Relaxed surfaces of Sr2HfMgO5 (Ima2)

Miller indices refer to the conventional cell with roughly a = 15.2 Å, b = 5.8 Å, c = 5.8 Å. A slab's termination, or an adsorbate's site, needn't be the most stable one. Unless it was free, the lattice is the bulk crystal's, which may come from another functional.

A (100) slab (4 Hf, 4 Mg, 20 O and 8 Sr atoms), relaxed in r2SCAN with the first 16 atoms held:
36
Lattice="5.7777 0 0 0 5.9322 0 0 0 28.9609" pbc="T T F"
Hf 2.803 0 11.536
Hf 5.692 2.966 11.536
O 1.369 1.515 11.769
O 4.258 1.451 11.769
Sr 2.859 3.069 13.364
Sr 5.748 5.829 13.364
O 5.554 3.354 13.59
O 2.665 5.545 13.59
Mg 3.017 0.433 15.371
O 4.928 0.837 15.371
O 2.039 2.129 15.371
Mg 0.128 2.534 15.371
O 5.554 3.354 17.153
O 2.665 5.545 17.153
Sr 2.859 3.069 17.379
Sr 5.748 5.829 17.379
O 2.035 3.762 7.715
O 4.924 5.137 7.715
Mg 0.182 3.578 7.836
Mg 3.071 5.321 7.836
O 2.65 0.372 9.477
O 5.539 2.594 9.477
Sr 5.762 0.152 9.683
Sr 2.873 2.814 9.683
O 1.367 4.416 11.3
O 4.256 4.483 11.3
O 1.207 1.35 19.025
O 4.096 1.616 19.025
Hf 5.722 2.979 19.231
Hf 2.833 5.92 19.231
O 1.553 4.249 19.468
O 4.442 4.649 19.468
Sr 0.09 0.178 21.071
Sr 2.979 2.788 21.071
O 2.617 0.372 21.232
O 5.506 2.594 21.232

A (110) slab (4 Hf, 4 Mg, 20 O and 8 Sr atoms), relaxed in r2SCAN with the first 14 atoms held:
36
Lattice="5.7777 0 0 2.8889 8.2246 0 0 0 26.4059" pbc="T T F"
Sr 5.748 1.742 11.172
O 2.665 2.056 11.356
Hf 2.803 0 11.736
O 5.554 6.169 12.115
Sr 2.859 6.482 12.299
O 1.369 0.329 13.233
O 4.258 0.306 13.173
O 5.554 2.846 13.4
Mg 5.906 4.803 13.522
Sr 2.859 2.738 13.747
O 2.039 4.949 13.899
Hf 5.692 1.07 14.502
O 4.928 5.415 15.105
Sr 5.748 7.626 15.258
O 5.376 0.384 7.777
Mg 5.888 2.223 8.067
O 4.717 6.583 8.114
Sr 2.977 0.476 8.158
O 1.914 2.552 8.348
Hf 3.062 7.093 8.991
O 4.888 3.123 9.414
Mg 2.98 3.337 9.743
Sr 5.855 5.318 9.788
O 2.606 5.312 9.924
O 7.058 7.811 10.244
O 4.087 7.973 10.411
Mg 3.013 5.527 15.517
O 4.1 1.772 15.619
O 2.638 7.495 15.652
O 1.26 1.811 15.841
Sr 5.927 3.881 16.655
O 2.562 4.164 16.938
Hf 3.118 2.211 17.257
Sr 0.155 0.313 17.813
O 2.545 0.393 17.806
O 4.82 2.395 18.204

A (011) slab (6 Hf, 6 Mg, 30 O and 12 Sr atoms), relaxed in r2SCAN with the first 18 atoms held:
54
Lattice="8.2809 0 0 -4.1405 7.6712 0 0 0 26.2288" pbc="T T F"
O 6.363 2.054 11.839
O -1.918 5.617 11.839
Mg 1.944 3.836 12.06
Hf 2.403 0 12.208
Hf 6.544 0 12.208
O 0.349 0.233 12.238
O 0.349 7.438 12.238
O 2.777 2.054 12.38
O 2.777 5.617 12.38
Mg -1.577 3.836 12.663
O 0.321 3.836 13.147
Sr 4.415 1.828 14.246
Sr 4.415 5.843 14.246
O 6.568 0.233 14.263
O 5.66 3.836 14.315
O -1.713 7.438 14.263
Sr 0.423 1.828 14.39
Sr 0.423 5.843 14.39
O 2.045 1.989 7.97
O 2.045 5.682 7.97
Mg 5.918 3.836 8.079
Hf 2.312 0.059 8.158
O 4.366 0.146 8.213
O -3.915 7.525 8.213
Hf 2.312 7.613 8.158
O 6.556 2.044 8.331
O -1.724 5.627 8.331
Mg 2.407 3.836 8.486
O 4.275 3.836 9.033
Sr 0.18 1.851 9.901
Sr 0.18 5.821 9.901
Sr 4.471 1.81 10.134
Sr 4.471 5.862 10.134
O 2.339 0.203 10.163
O 1.383 3.836 10.216
O 2.339 7.469 10.163
O 2.31 2.019 16.212
Mg 6.202 3.836 16.184
O 2.31 5.652 16.212
Hf 6.644 0.087 16.329
Hf -1.637 7.584 16.329
O 4.574 0.259 16.383
O -3.707 7.412 16.383
O 7.069 2.1 16.547
O -1.212 5.571 16.547
Mg 2.697 3.836 16.886
O 4.616 3.836 17.399
Sr 0.589 1.825 18.211
Sr 0.589 5.847 18.211
O 2.439 0.07 18.431
Sr 4.484 1.676 18.359
Sr 4.484 5.995 18.359
O 2.439 7.601 18.431
O 1.688 3.836 18.563

A (100) slab (8 Hf, 8 Mg, 40 O and 16 Sr atoms), relaxed in r2SCAN:
72
Lattice="5.7777 0 0 0 11.8645 0 0 0 30.7423" pbc="T T F"
O 2.036 3.739 7.756
O 4.925 5.159 7.756
Mg 0.182 3.613 7.942
Mg 3.071 5.285 7.942
O 5.492 2.367 9.376
O 2.603 6.532 9.376
Sr 2.864 2.47 9.529
Sr 5.753 6.428 9.529
O 5.545 8.952 9.561
O 2.656 11.811 9.561
Sr 2.953 9.051 9.708
Sr 0.064 11.712 9.708
O 1.476 4.293 11.152
O 4.365 4.605 11.152
Hf 5.666 2.972 11.412
Hf 2.777 5.926 11.412
O 1.518 10.195 11.504
O 4.407 10.568 11.504
O 1.228 1.37 11.637
O 4.117 7.528 11.637
Hf 5.706 8.911 11.623
Hf 2.818 11.852 11.623
O 4.104 1.593 11.732
O 1.215 7.305 11.732
Sr 2.756 3.104 13.278
Sr 5.644 5.794 13.278
Sr 2.869 8.998 13.41
Sr 5.758 11.765 13.41
O 5.651 3.332 13.483
O 2.762 5.566 13.483
O 5.505 9.24 13.667
O 2.616 11.523 13.667
Mg 3.018 0.542 15.371
O 4.93 0.917 15.371
O 2.056 2.249 15.371
Mg 0.132 2.599 15.371
Mg 3.021 6.299 15.371
O 4.945 6.65 15.371
O 2.041 7.981 15.371
Mg 0.129 8.357 15.371
O 5.505 9.24 17.075
O 2.616 11.523 17.075
O 5.651 3.332 17.259
O 2.762 5.566 17.259
Sr 2.869 8.998 17.332
Sr 5.758 11.765 17.332
Sr 2.756 3.104 17.464
Sr 5.644 5.794 17.464
O 4.104 1.593 19.011
O 1.215 7.305 19.011
O 1.228 1.37 19.105
O 4.117 7.528 19.105
Hf 5.706 8.911 19.119
Hf 2.818 11.852 19.119
O 1.518 10.195 19.239
O 4.407 10.568 19.239
Hf 5.666 2.972 19.33
Hf 2.777 5.926 19.33
O 1.476 4.293 19.59
O 4.365 4.605 19.59
Sr 2.953 9.051 21.034
Sr 0.064 11.712 21.034
Sr 2.864 2.47 21.214
Sr 5.753 6.428 21.214
O 5.545 8.952 21.181
O 2.656 11.811 21.181
O 5.492 2.367 21.366
O 2.603 6.532 21.366
Mg 0.182 3.613 22.801
Mg 3.071 5.285 22.801
O 2.036 3.739 22.986
O 4.925 5.159 22.986
